Relaxed point defects in Ag2AlBO4 (I-4)

Each is one defect in a periodic cell, named by the atoms that it adds and removes. Nearby atoms may have rearranged, and its site needn't be the most stable one. Unless it was free, the lattice is the bulk crystal's, which may come from another functional.

One O vacancy (Ag16Al8B8O31, charge +2), loosely relaxed in r2SCAN:
63
Lattice="-9.6741 0 0 0 -9.6741 0 -4.837 -4.837 7.4273" pbc="T T T"
Al -7.278 -7.217 0.023
Al -7.313 -2.341 0.123
Ag -4.927 -9.618 0.186
O -2.957 -8.705 0.846
O -2.961 -3.833 0.941
O -1.834 -5.999 1.027
O -6.768 -5.832 0.97
O -1.843 -1.193 0.95
O -7.834 -8.51 1.102
O -7.869 -3.678 1.124
O -6.764 -1.003 1.124
B -2.434 -9.731 1.743
Ag -9.789 -2.549 1.678
B -2.42 -4.902 1.83
Ag -9.665 -7.22 1.888
Ag -4.826 -7.181 1.853
B -7.27 -4.818 1.905
Ag -4.817 -2.47 1.903
B -7.222 -9.543 1.959
O -3.492 -10.259 2.63
O -11.006 -9.164 2.584
O -6.081 -8.975 2.719
O -3.501 -5.444 2.682
O -11.032 -4.321 2.706
O -6.16 -4.292 2.723
O -8.328 -5.393 2.796
O -8.204 -10.012 2.982
Al -9.836 -10.141 3.38
Ag -2.419 -2.458 3.637
Al -4.772 -9.657 3.697
Ag -12.031 -7.289 3.672
Al -4.822 -4.883 3.707
Al -9.687 -4.787 3.734
Ag -7.254 -2.46 3.728
Ag -7.333 -7.282 3.793
O -5.35 -11.014 4.651
O -4.154 -8.356 4.726
O -5.358 -6.227 4.71
O -4.254 -3.52 4.672
O -9.18 -3.426 4.705
O -10.281 -10.926 4.834
O -10.255 -6.102 4.808
B -4.815 -12.098 5.512
Ag -7.308 -9.721 5.453
Ag -7.197 -4.808 5.547
B -9.69 -12.079 5.631
Ag -12.083 -9.628 5.575
B -4.791 -7.29 5.555
Ag -12.166 -4.76 5.611
B -9.809 -6.848 5.883
O -8.463 -6.841 6.18
O -5.917 -12.649 6.351
O -13.421 -11.566 6.384
O -8.584 -11.507 6.427
O -5.897 -7.922 6.35
O -10.752 -12.634 6.489
O -13.445 -6.71 6.47
O -10.693 -7.609 6.618
Al -7.229 -7.365 7.349
Ag -14.473 -14.466 7.4
Al -7.237 -12.118 7.387
Ag -4.815 -9.76 7.354
Ag -9.71 -9.679 7.404

One Ag vacancy (Ag15Al8B8O32, charge -1), loosely relaxed in r2SCAN:
63
Lattice="-9.6741 0 0 0 -9.6741 0 -4.837 -4.837 7.4273" pbc="T T T"
Al -2.38 -7.255 0.031
Al -7.29 -7.246 0.025
Ag -9.663 -9.641 0.058
Ag -9.689 -4.867 0.061
O -7.777 -8.624 0.976
O -2.985 -8.592 1.006
O -6.683 -5.917 1.008
O -1.893 -5.879 0.986
O -7.798 -3.755 0.993
O -2.987 -3.722 1.01
O -6.68 -1.11 1.007
O -1.875 -1.079 0.99
B -7.254 -9.678 1.833
B -2.417 -4.826 1.845
Ag -9.674 -2.417 1.844
B -2.418 -9.676 1.865
Ag -4.833 -7.249 1.854
B -7.243 -4.831 1.864
Ag -4.836 -2.416 1.851
O -8.339 -10.244 2.692
O -3.532 -10.242 2.688
O -11.047 -9.146 2.727
O -6.175 -9.126 2.699
O -8.295 -5.353 2.725
O -3.499 -5.372 2.712
O -11.009 -4.259 2.7
O -6.139 -4.258 2.694
Ag -2.379 -7.265 3.642
Ag -7.287 -7.241 3.641
Ag -12.068 -12.078 3.725
Al -4.846 -9.674 3.711
Al -9.671 -9.636 3.674
Al -9.672 -4.866 3.677
Al -4.828 -4.827 3.719
Ag -7.274 -2.425 3.722
O -10.189 -10.99 4.711
O -5.397 -11.006 4.72
O -9.108 -8.33 4.71
O -4.289 -8.337 4.706
O -10.237 -6.168 4.715
O -5.384 -6.165 4.714
O -9.148 -3.519 4.715
O -4.266 -3.493 4.717
B -9.668 -12.089 5.569
B -4.835 -12.09 5.574
Ag -12.095 -9.68 5.554
Ag -7.265 -9.668 5.567
B -9.673 -7.252 5.553
B -4.834 -7.253 5.564
Ag -12.08 -4.836 5.575
Ag -7.251 -4.824 5.56
O -5.915 -12.653 6.415
O -10.774 -12.607 6.422
O -8.568 -11.567 6.425
O -13.427 -11.52 6.409
O -10.751 -7.818 6.413
O -5.922 -7.8 6.416
O -13.422 -6.707 6.415
O -8.597 -6.691 6.412
Ag -9.681 -14.489 7.409
Ag -9.661 -9.693 7.408
Al -12.087 -7.262 7.416
Al -7.259 -7.246 7.412

One Al vacancy (Ag16Al7B8O32, charge -3), loosely relaxed in r2SCAN:
63
Lattice="-9.6741 0 0 0 -9.6741 0 -4.837 -4.837 7.4273" pbc="T T T"
Al -2.405 -7.248 0.027
Al -7.263 -2.428 0.02
Ag -9.674 -9.685 0.052
O -7.728 -8.61 0.962
O -3.045 -8.583 0.98
O -6.677 -5.936 0.985
O -1.891 -5.894 0.994
O -7.779 -3.779 0.992
O -2.993 -3.737 0.985
O -6.625 -1.093 0.973
O -1.941 -1.064 0.969
Ag -4.83 -7.217 1.85
B -7.276 -4.869 1.829
B -2.395 -4.803 1.829
Ag -4.845 -2.464 1.848
B -7.147 -9.677 1.853
B -2.531 -9.678 1.862
Ag -9.525 -7.886 2.289
Ag -9.828 -1.834 2.286
O -3.644 -10.309 2.642
O -6.043 -9.048 2.645
O -8.118 -10.188 2.746
O -8.353 -5.433 2.661
O -3.494 -5.341 2.709
O -6.181 -4.332 2.71
O -10.996 -4.24 2.665
O -11.25 -9.161 2.766
Ag -2.386 -7.208 3.613
Al -9.674 -4.84 3.649
Ag -7.286 -2.464 3.609
Al -4.837 -4.838 3.71
Ag -12.14 -12.059 3.816
Al -4.841 -9.677 3.773
Ag -7.206 -7.287 3.804
O -10.18 -11.24 4.669
O -9.154 -8.097 4.656
O -5.342 -6.181 4.712
O -4.332 -3.495 4.713
O -5.435 -10.999 4.761
O -4.247 -8.354 4.758
O -10.306 -6.033 4.782
O -9.041 -3.639 4.774
Ag -7.886 -9.827 5.125
Ag -11.501 -9.519 5.141
B -9.664 -12.205 5.565
B -4.869 -12.073 5.594
B -4.803 -7.277 5.594
B -9.673 -7.145 5.561
Ag -12.137 -4.826 5.569
Ag -7.213 -4.846 5.573
O -10.762 -12.716 6.445
O -5.932 -12.672 6.443
O -13.451 -11.564 6.425
O -5.893 -7.777 6.432
O -13.409 -6.678 6.435
O -8.583 -6.629 6.444
O -8.603 -11.617 6.455
O -10.735 -7.735 6.455
Al -12.101 -12.08 7.397
Ag -9.674 -9.676 7.372
Ag -4.836 -9.676 7.425
Al -7.247 -7.264 7.399
Ag -9.671 -4.839 7.424

One Al vacancy (Ag16Al7B8O32, charge -2, atomic moments summing to 0.9 μB), loosely relaxed in r2SCAN:
63
Lattice="-9.6741 0 0 0 -9.6741 0 -4.837 -4.837 7.4273" pbc="T T T"
Al -2.401 -7.236 0.021
Al -7.267 -2.439 0.018
Ag -4.839 -0.01 0.001
Ag -9.677 -9.683 0.061
O -7.764 -8.607 0.976
O -3.03 -8.588 0.967
O -6.682 -5.93 0.979
O -1.875 -5.901 1.006
O -7.795 -3.77 1.009
O -2.989 -3.742 0.981
O -6.646 -1.087 0.97
O -1.905 -1.07 0.985
Ag -4.83 -7.21 1.837
B -7.28 -4.867 1.829
B -2.39 -4.806 1.828
Ag -4.845 -2.47 1.842
B -7.157 -9.67 1.852
B -2.519 -9.677 1.855
Ag -9.55 -7.846 2.318
Ag -9.805 -1.841 2.339
O -3.626 -10.3 2.639
O -6.061 -9.049 2.645
O -8.356 -5.442 2.665
O -3.49 -5.338 2.708
O -6.186 -4.333 2.711
O -10.992 -4.23 2.668
O -8.122 -10.191 2.768
O -11.241 -9.155 2.779
Ag -2.424 -7.192 3.632
Ag -7.248 -2.48 3.639
Al -9.674 -4.84 3.657
Al -4.837 -4.838 3.709
Ag -2.484 -12.099 3.786
Al -4.841 -9.676 3.764
Ag -7.192 -7.248 3.788
O -9.152 -8.111 4.646
O -10.194 -11.236 4.652
O -5.339 -6.186 4.71
O -4.332 -3.492 4.712
O -5.443 -10.998 4.753
O -4.233 -8.36 4.755
O -10.299 -6.057 4.779
O -9.047 -3.624 4.78
Ag -7.863 -9.808 5.09
Ag -11.529 -9.549 5.1
B -9.666 -12.197 5.568
B -4.864 -12.069 5.593
B -4.803 -7.282 5.592
B -9.672 -7.156 5.569
Ag -12.137 -4.828 5.576
Ag -7.205 -4.847 5.58
O -5.927 -12.667 6.444
O -8.601 -11.587 6.438
O -13.441 -11.549 6.409
O -10.738 -7.771 6.444
O -5.897 -7.793 6.418
O -13.412 -6.682 6.437
O -10.756 -12.706 6.457
O -8.586 -6.642 6.454
Al -12.111 -12.078 7.4
Ag -9.676 -9.673 7.363
Ag -4.834 -9.677 7.423
Al -7.234 -7.269 7.402

One B vacancy (Ag16Al8B7O32, charge -3), loosely relaxed in r2SCAN:
63
Lattice="-9.6741 0 0 0 -9.6741 0 -4.837 -4.837 7.4273" pbc="T T T"
Al -7.242 -7.273 0.08
Al -2.431 -7.232 0.067
O -2.871 -3.699 0.888
O -6.831 -1.083 0.902
O -1.808 -5.885 1.013
O -7.883 -8.573 1.07
O -2.849 -8.569 1.099
O -6.791 -5.917 1.078
O -7.933 -3.73 1.088
O -1.733 -1.082 1.061
Ag -4.828 -2.435 1.672
B -7.28 -9.703 1.838
B -2.389 -4.755 1.803
B -2.347 -9.692 1.892
Ag -4.828 -7.257 1.86
B -7.288 -4.805 1.889
Ag -9.67 -2.379 1.85
Ag -9.764 -7.266 1.995
O -6.163 -9.201 2.629
O -3.49 -5.271 2.622
O -10.973 -4.141 2.604
O -8.345 -10.332 2.663
O -3.485 -10.283 2.655
O -6.153 -4.208 2.656
O -10.965 -9.241 2.832
O -8.324 -5.274 2.828
Al -4.808 -9.658 3.621
Al -4.841 -4.848 3.638
Ag -2.462 -12.094 3.726
Al -9.726 -4.69 3.732
Ag -7.231 -2.426 3.725
Al -9.61 -9.826 3.795
Ag -11.801 -7.383 4.006
Ag -7.92 -7.101 4.036
O -5.422 -6.217 4.547
O -4.255 -8.295 4.562
O -5.255 -10.99 4.687
O -10.479 -5.846 4.708
O -4.363 -3.537 4.724
O -10.292 -11.117 4.793
O -9.08 -3.457 4.807
O -8.826 -8.791 4.885
B -4.851 -7.246 5.431
Ag -7.045 -9.811 5.49
Ag -12.211 -4.751 5.495
B -4.815 -12.086 5.567
Ag -7.097 -4.65 5.616
B -9.687 -12.126 5.701
Ag -12.162 -9.794 5.662
O -5.858 -7.851 6.331
O -13.508 -6.657 6.339
O -8.184 -6.384 6.323
O -5.938 -12.52 6.424
O -13.388 -11.624 6.431
O -11.088 -8.036 6.405
O -10.724 -12.709 6.581
O -8.652 -11.538 6.578
Ag -9.85 -5.348 7.091
Ag -9.589 -9.404 7.187
Ag -14.49 -14.471 7.404
Ag -14.493 -9.693 7.407
Al -12.244 -7.3 7.39
Al -7.114 -7.179 7.364

One B vacancy (Ag16Al8B7O32, charge -2, atomic moments summing to 0.9 μB), loosely relaxed in r2SCAN:
63
Lattice="-9.6741 0 0 0 -9.6741 0 -4.837 -4.837 7.4273" pbc="T T T"
Al -2.448 -7.221 0.046
Ag -9.637 -4.849 0.014
Al -7.396 -2.437 0.031
Al -7.246 -7.245 0.068
O -2.967 -3.667 0.882
O -6.81 -1.033 0.935
O -6.695 -5.856 1.004
O -1.866 -5.836 0.959
O -7.875 -8.52 1.102
O -2.837 -8.539 1.107
O -7.923 -3.709 1.131
O -1.73 -1.055 1.059
Ag -4.821 -2.456 1.744
B -2.431 -4.729 1.773
B -2.329 -9.659 1.898
B -7.266 -9.639 1.87
Ag -4.815 -7.262 1.877
B -7.255 -4.807 1.886
Ag -9.671 -2.33 1.873
Ag -9.817 -7.255 1.967
O -3.508 -5.262 2.62
O -10.992 -4.127 2.57
O -8.31 -10.264 2.722
O -3.45 -10.246 2.673
O -6.148 -9.132 2.656
O -6.153 -4.215 2.69
O -10.933 -9.183 2.833
O -8.295 -5.359 2.771
Al -4.802 -9.664 3.62
Al -9.714 -4.727 3.642
Al -4.837 -4.855 3.676
Ag -7.275 -2.434 3.725
Ag -2.487 -2.43 3.72
Al -9.62 -9.82 3.813
Ag -12.026 -7.315 3.963
Ag -7.983 -7.151 4.104
O -10.381 -6.054 4.472
O -5.261 -11.028 4.64
O -4.267 -8.336 4.632
O -5.404 -6.233 4.586
O -10.298 -11.146 4.747
O -4.321 -3.564 4.775
O -9.121 -3.52 4.785
O -8.854 -8.841 5.03
Ag -6.978 -9.821 5.51
B -4.852 -7.253 5.484
Ag -12.087 -4.834 5.465
B -4.802 -12.085 5.567
Ag -12.162 -9.723 5.59
Ag -7.056 -4.617 5.622
B -9.727 -12.176 5.655
O -8.15 -6.364 6.282
O -5.94 -12.505 6.418
O -13.4 -11.571 6.434
O -5.848 -7.849 6.382
O -13.481 -6.666 6.372
O -10.788 -12.734 6.514
O -8.693 -11.57 6.549
O -10.997 -8 6.526
Ag -9.679 -9.554 7.058
Ag -9.867 -5.435 7.066
Ag -14.446 -14.46 7.418
Al -7.122 -7.165 7.383

One interstitial O atom (Ag16Al8B8O33, charge -2), loosely relaxed in r2SCAN:
65
Lattice="-9.6741 0 0 0 -9.6741 0 -4.837 -4.837 7.4273" pbc="T T T"
Al -7.256 -7.267 0.002
Al -2.422 -7.236 0.004
Ag -4.911 -4.806 0.014
Al -2.158 -2.639 0.159
O -7.623 -3.812 0.921
O -0.714 -3.341 0.932
O -1.939 -0.993 0.872
O -7.847 -8.586 1.003
O -3.013 -8.55 0.997
O -6.79 -1.069 0.973
O -6.717 -5.997 1.076
O -1.918 -5.974 1.097
O -3.14 -3.847 1.14
Ag -4.884 -2.394 1.749
B -2.432 -9.664 1.777
Ag -4.865 -7.303 1.834
B -7.247 -4.826 1.844
B -7.245 -9.64 1.851
Ag -9.686 -7.185 1.851
B -2.535 -4.943 1.96
Ag -9.313 -2.083 2.028
O -6.132 -9.12 2.639
O -3.476 -10.236 2.675
O -10.996 -9.106 2.661
O -3.666 -5.563 2.685
O -8.397 -5.312 2.681
O -6.206 -4.277 2.741
O -8.269 -10.117 2.837
O -11.293 -4.511 3.043
Ag -2.315 -2.396 3.501
Al -4.817 -9.677 3.654
Al -9.701 -9.613 3.745
Ag -7.304 -7.202 3.716
Al -9.711 -4.782 3.718
Al -4.861 -4.811 3.696
Ag -7.197 -12.156 3.827
Ag -11.973 -7.217 3.778
O -4.274 -8.292 4.572
O -5.331 -11.021 4.659
O -9.132 -8.307 4.746
O -5.397 -6.1 4.696
O -4.256 -3.507 4.702
O -9.147 -3.432 4.7
O -10.257 -10.931 4.782
O -10.055 -6.091 4.855
B -4.93 -7.281 5.445
B -4.818 -12.107 5.529
Ag -12.124 -9.628 5.539
Ag -12.122 -4.895 5.532
B -9.693 -12.058 5.578
Ag -7.272 -9.738 5.638
B -9.613 -7.251 5.669
Ag -7.304 -5.018 5.697
O -6.172 -7.823 5.994
O -10.756 -12.64 6.435
O -5.933 -12.613 6.386
O -13.417 -11.557 6.402
O -8.592 -11.515 6.419
O -10.821 -7.764 6.376
O -13.533 -6.789 6.381
O -8.58 -6.853 6.637
Ag -14.4 -9.792 7.301
Al -12.171 -7.259 7.39
Ag -9.651 -4.891 7.357
Ag -4.852 -4.877 7.377

One interstitial O atom (Ag16Al8B8O33, charge -1, atomic moments summing to 0.9 μB), loosely relaxed in r2SCAN:
65
Lattice="-9.6741 0 0 0 -9.6741 0 -4.837 -4.837 7.4273" pbc="T T T"
Al -2.428 -7.24 0.004
Ag -4.904 -4.831 0.013
Al -2.221 -2.595 0.137
O -7.707 -3.848 0.888
O -0.74 -3.351 0.914
O -1.895 -1.013 0.927
O -7.841 -8.61 0.988
O -2.994 -8.56 1.004
O -1.894 -5.937 1.046
O -6.788 -1.103 1.012
O -6.727 -6.008 1.06
O -3.139 -3.821 1.133
B -2.414 -9.659 1.805
Ag -4.862 -7.299 1.827
B -7.267 -4.855 1.828
Ag -4.883 -2.382 1.759
B -7.242 -9.648 1.858
Ag -9.682 -7.217 1.856
B -2.529 -4.925 1.936
Ag -9.354 -2.088 2.071
O -6.128 -9.118 2.643
O -3.462 -10.23 2.697
O -10.985 -9.088 2.677
O -3.642 -5.55 2.683
O -8.416 -5.342 2.663
O -6.223 -4.289 2.711
O -8.275 -10.122 2.84
O -11.259 -4.466 2.985
Ag -2.353 -2.399 3.539
Al -4.814 -9.674 3.663
Ag -7.288 -7.213 3.725
Al -9.709 -4.796 3.723
Al -4.877 -4.829 3.684
Al -9.69 -9.592 3.758
Ag -11.978 -7.207 3.775
Ag -7.189 -2.489 3.816
O -4.246 -8.309 4.602
O -5.345 -11.01 4.678
O -9.114 -8.284 4.747
O -5.403 -6.133 4.693
O -4.283 -3.513 4.698
O -9.142 -3.424 4.672
O -10.25 -10.932 4.76
O -10.093 -6.086 4.861
B -4.833 -12.106 5.533
Ag -12.098 -9.642 5.527
B -4.887 -7.284 5.46
Ag -12.135 -4.88 5.533
B -9.693 -12.06 5.562
Ag -7.296 -9.746 5.606
B -9.613 -7.236 5.669
Ag -7.299 -4.972 5.682
O -6.104 -7.857 6.068
O -10.769 -12.646 6.4
O -5.943 -12.619 6.386
O -13.435 -11.546 6.417
O -8.602 -11.528 6.421
O -10.785 -7.775 6.412
O -13.515 -6.777 6.401
O -8.557 -6.806 6.603
Ag -14.408 -9.759 7.3
Al -12.096 -12.123 7.418
Al -12.151 -7.271 7.398
Ag -9.664 -4.866 7.372
Ag -4.851 -4.86 7.376

One interstitial Ag atom (Ag17Al8B8O32, charge +1), loosely relaxed in r2SCAN:
65
Lattice="-9.6741 0 0 0 -9.6741 0 -4.837 -4.837 7.4273" pbc="T T T"
Ag -0.057 -9.665 0.042
Ag -0.047 -4.858 0.052
Al -7.243 -2.446 0.053
Al -2.436 -2.379 0.096
O -7.71 -8.609 0.844
O -2.958 -8.578 1.013
O -6.681 -5.933 0.961
O -1.951 -5.943 1.005
O -6.613 -1.081 0.97
O -7.803 -3.778 1.082
O -2.924 -3.763 1.051
Ag -5.019 -3.984 1.247
O -1.937 -1.081 1.171
Ag -9.638 -7.315 1.701
B -7.188 -9.616 1.765
Ag -4.807 -7.197 1.799
B -2.357 -9.559 1.937
B -7.351 -4.963 1.88
B -2.428 -4.882 1.892
Ag -9.677 -2.457 1.904
Ag -4.68 -1.608 1.928
O -8.242 -10.158 2.614
O -6.106 -9.029 2.628
O -8.459 -5.589 2.585
O -10.886 -8.99 2.661
O -3.564 -5.396 2.771
O -11.043 -4.376 2.753
O -6.369 -4.481 2.907
O -3.353 -9.943 2.99
Al -9.571 -9.649 3.615
Ag -7.165 -2.367 3.592
Al -9.699 -4.994 3.67
Ag -2.43 -2.44 3.686
Al -4.879 -9.5 3.796
Ag -12.104 -7.239 3.772
Ag -7.195 -7.249 3.779
Al -4.881 -4.83 3.827
O -10.05 -11.15 4.419
O -9.047 -3.666 4.595
O -4.322 -3.388 4.643
O -5.417 -10.888 4.753
O -9.072 -8.387 4.759
O -4.367 -8.177 4.789
O -10.227 -6.25 4.766
O -5.433 -6.055 4.937
B -9.581 -12.228 5.345
Ag -12.29 -9.603 5.49
B -4.833 -12.021 5.555
Ag -7.19 -9.595 5.643
B -9.658 -7.297 5.608
Ag -12.142 -4.865 5.576
Ag -7.286 -4.823 5.582
B -4.859 -7.163 5.719
O -10.752 -12.625 6.21
O -8.506 -11.706 6.242
O -5.849 -12.602 6.449
O -13.382 -11.473 6.356
O -10.772 -7.894 6.441
Ag -9.876 -10.029 6.516
O -13.405 -6.656 6.528
O -8.624 -6.741 6.501
O -5.894 -7.748 6.588
Ag -9.635 -14.378 7.24
Al -12.035 -12.079 7.315
Al -7.241 -12.109 7.394

One interstitial Al atom (Ag16Al9B8O32, charge +3), loosely relaxed in r2SCAN:
65
Lattice="-9.6741 0 0 0 -9.6741 0 -4.837 -4.837 7.4273" pbc="T T T"
Ag -4.769 -9.652 0.018
Al -2.424 -7.193 0.032
Ag -4.881 -4.908 0.022
O -0.968 -3.374 0.15
Al -2.498 -2.491 0.339
O -7.825 -8.643 0.823
O -7.861 -3.71 0.875
O -6.666 -1.077 0.932
O -6.905 -5.942 0.967
O -1.876 -1.009 1.037
O -2.924 -8.492 1.086
O -1.975 -5.771 1.073
Al -10.248 -4.654 1.303
O -3.304 -3.693 1.386
B -7.212 -9.627 1.735
Ag -4.929 -7.212 1.711
B -7.431 -4.838 1.725
Ag -9.509 -2.061 1.802
B -2.396 -9.613 1.895
Ag -9.528 -7.475 1.887
Ag -5.035 -2.326 1.942
B -2.748 -4.835 2.072
O -8.862 -5.254 2.337
O -6.13 -9.013 2.526
O -8.226 -10.133 2.68
O -3.455 -10.163 2.752
O -10.944 -9.102 2.755
O -6.549 -4.475 2.806
O -3.681 -5.533 2.862
O -11.152 -4.343 2.868
Al -4.872 -9.613 3.583
Al -9.562 -9.668 3.701
Ag -7.226 -7.269 3.748
Ag -11.869 -7.222 3.67
Al -5.088 -4.828 3.693
Ag -7.295 -2.41 3.654
Ag -12.127 -11.998 3.786
Al -9.72 -4.835 3.898
O -10.086 -11.073 4.603
O -5.464 -10.912 4.64
O -4.34 -8.251 4.598
O -4.476 -3.465 4.576
O -8.999 -8.361 4.729
O -5.453 -6.159 4.821
O -9.012 -3.533 4.784
O -10.101 -6.203 4.859
B -4.476 -7.039 5.233
Ag -11.746 -9.644 5.378
B -4.929 -12.072 5.463
Ag -12.162 -4.675 5.541
B -9.617 -12.095 5.565
Ag -7.255 -9.663 5.564
B -9.535 -7.313 5.647
Ag -7.332 -4.864 5.782
O -13.429 -11.578 6.24
O -13.265 -6.661 6.22
O -10.758 -12.626 6.349
O -5.963 -12.533 6.399
O -8.615 -11.504 6.475
Ag -4.445 -9.579 6.535
O -10.639 -7.879 6.459
O -8.424 -6.848 6.491
Al -12.126 -12.093 7.309
Al -12.01 -7.244 7.342
Ag -4.927 -4.797 7.324

One interstitial B atom (Ag16Al8B9O32, charge +3), loosely relaxed in r2SCAN:
65
Lattice="-9.6741 0 0 0 -9.6741 0 -4.837 -4.837 7.4273" pbc="T T T"
Al -7.252 -7.233 0.01
Ag -4.905 -9.569 0.069
Ag -4.833 -5.359 0.169
Al -7.308 -2.399 0.19
O -3.579 -3.336 0.592
O -2.986 -8.637 0.933
O -7.748 -8.552 1.047
O -1.953 -5.957 0.988
O -6.813 -5.832 0.968
O -1.839 -1.068 1.043
O -6.641 -1.024 1.043
O -7.943 -3.681 1.184
Ag -9.635 -7.284 1.752
B -7.235 -9.643 1.892
B -2.415 -9.63 1.863
B -7.307 -4.815 1.904
Ag -9.739 -2.372 1.85
Ag -4.779 -7.416 1.969
B -2.357 -5.248 2.092
Ag -4.965 -2.296 2.264
O -8.333 -10.23 2.676
O -3.468 -10.159 2.748
O -10.993 -9.036 2.655
O -3.575 -5.484 2.683
O -8.356 -5.44 2.737
O -11.143 -4.366 2.681
O -6.182 -9.114 2.81
O -6.195 -4.317 2.753
Al -9.689 -9.7 3.624
Ag -7.096 -7.173 3.572
Al -9.705 -4.774 3.606
Ag -2.426 -12.077 3.711
Ag -7.313 -12.042 3.743
Al -4.849 -4.853 3.749
Al -4.808 -9.665 3.775
Ag -12.084 -7.394 3.926
O -10.19 -6.218 4.52
O -9.069 -8.363 4.625
O -10.24 -10.985 4.68
O -5.363 -11.029 4.727
O -9.196 -3.517 4.67
O -4.243 -3.513 4.706
O -4.25 -8.329 4.765
O -5.372 -6.154 4.818
B -9.327 -7.113 5.03
Ag -7.213 -4.677 5.416
B -9.693 -12.089 5.51
Ag -7.198 -9.711 5.546
B -4.805 -12.11 5.571
Ag -12.059 -9.726 5.623
B -4.779 -7.253 5.617
Ag -12.105 -4.799 5.678
O -8.528 -11.578 6.294
O -8.649 -6.733 6.277
O -5.885 -12.677 6.42
O -10.759 -12.603 6.403
O -13.427 -11.553 6.43
O -13.339 -6.719 6.444
O -5.863 -7.848 6.457
O -10.638 -7.914 6.941
B -9.358 -7.656 7.178
Ag -14.45 -14.486 7.427
Al -7.255 -12.15 7.366
Ag -14.473 -9.73 7.42
Al -7.111 -7.117 7.359

O in place of one Ag atom (Ag15Al8B8O33, charge +1), loosely relaxed in r2SCAN:
64
Lattice="-9.6741 0 0 0 -9.6741 0 -4.837 -4.837 7.4273" pbc="T T T"
Al -7.257 -7.251 0.015
Ag -9.564 -9.697 0.243
Ag -9.674 -4.908 0.221
O -7.688 -8.69 0.927
O -1.937 -5.809 0.914
O -7.773 -3.781 0.94
O -3.077 -8.513 1.005
O -6.638 -5.933 1.012
O -3.021 -3.658 1.032
O -6.567 -1.134 1.009
O -1.931 -0.967 0.953
B -7.146 -9.717 1.837
B -2.615 -9.649 1.769
B -7.218 -4.837 1.849
B -2.443 -4.782 1.825
Ag -4.846 -7.207 1.855
Ag -9.642 -2.441 1.898
Ag -4.841 -2.438 1.857
O -10.068 -8.482 2.054
O -10.99 -4.239 2.646
O -8.23 -10.319 2.685
O -3.564 -10.194 2.695
O -6.152 -9.099 2.733
O -8.289 -5.372 2.683
O -3.483 -5.345 2.724
O -6.147 -4.26 2.703
O -11.202 -9.082 2.782
Al -9.547 -9.569 3.597
Ag -7.252 -7.201 3.644
Al -9.66 -4.863 3.633
Ag -2.41 -12.061 3.698
Al -4.825 -4.806 3.736
Ag -7.206 -12.111 3.787
Al -4.845 -9.641 3.775
Ag -2.481 -7.194 3.773
O -10.167 -10.931 4.59
O -9.144 -3.484 4.641
O -9.053 -8.294 4.696
O -10.252 -6.169 4.66
O -5.384 -6.152 4.737
O -4.247 -3.473 4.744
O -5.386 -10.99 4.768
O -4.256 -8.305 4.787
B -9.66 -12.031 5.473
B -9.674 -7.23 5.523
Ag -12.053 -4.793 5.497
B -4.839 -12.092 5.621
Ag -12.054 -9.755 5.583
Ag -7.247 -9.614 5.597
B -4.849 -7.213 5.622
Ag -7.248 -4.793 5.556
O -10.782 -12.534 6.322
O -8.564 -11.517 6.339
O -10.778 -7.814 6.333
O -5.926 -12.684 6.428
O -8.626 -6.649 6.397
O -13.46 -11.516 6.492
O -5.917 -7.767 6.474
O -13.457 -6.598 6.499
Ag -9.732 -4.755 7.242
Al -7.241 -12.058 7.417
Ag -9.659 -9.663 7.354
Al -12.057 -7.251 7.405
Al -7.292 -7.196 7.413

O in place of one Ag atom (Ag15Al8B8O33, charge -1), loosely relaxed in r2SCAN:
64
Lattice="-9.6741 0 0 0 -9.6741 0 -4.837 -4.837 7.4273" pbc="T T T"
Al -2.408 -7.264 0.038
Al -7.286 -7.241 0.02
Al -7.211 -2.405 0.01
Al -2.444 -2.369 0.027
Ag -9.645 -9.644 0.066
Ag -9.691 -4.875 0.111
O -7.673 -8.646 0.959
O -3.062 -8.584 1.023
O -6.678 -5.898 0.983
O -1.959 -5.855 0.954
O -7.784 -3.731 1.002
O -3.022 -3.694 1.022
O -6.577 -1.104 1.017
O -1.945 -1.047 1.068
B -7.167 -9.677 1.845
B -2.454 -4.813 1.831
B -2.593 -9.693 1.855
Ag -4.865 -7.223 1.875
B -7.25 -4.828 1.854
Ag -9.666 -2.388 1.871
Ag -4.842 -2.44 1.89
O -10.103 -8.481 2.172
O -8.21 -10.289 2.715
O -3.603 -10.243 2.739
O -6.137 -9.075 2.734
O -8.313 -5.37 2.685
O -3.532 -5.354 2.71
O -11.027 -4.272 2.681
O -6.163 -4.287 2.716
O -11.287 -9.113 2.881
Al -9.552 -9.537 3.588
Ag -7.291 -7.21 3.646
Al -9.682 -4.882 3.643
Ag -12.06 -12.08 3.75
Al -4.844 -4.815 3.741
Ag -7.24 -2.452 3.731
Al -4.871 -9.646 3.791
Ag -12.155 -7.118 3.82
O -10.126 -10.939 4.595
O -10.205 -6.192 4.693
O -9.166 -3.517 4.668
O -4.298 -3.456 4.714
O -5.432 -10.976 4.786
O -9.043 -8.348 4.788
O -4.286 -8.334 4.806
O -5.367 -6.154 4.755
B -9.661 -12.051 5.488
B -4.866 -12.079 5.609
Ag -12.038 -9.721 5.576
Ag -7.246 -9.646 5.638
B -9.647 -7.248 5.568
B -4.83 -7.226 5.635
Ag -12.096 -4.791 5.595
Ag -7.266 -4.814 5.555
O -10.815 -12.525 6.318
O -5.948 -12.673 6.425
O -8.577 -11.582 6.386
O -10.75 -7.812 6.399
O -8.6 -6.649 6.436
O -13.465 -11.528 6.457
O -5.906 -7.738 6.506
O -13.403 -6.657 6.47
Ag -9.729 -14.414 7.302
Ag -9.654 -9.701 7.382
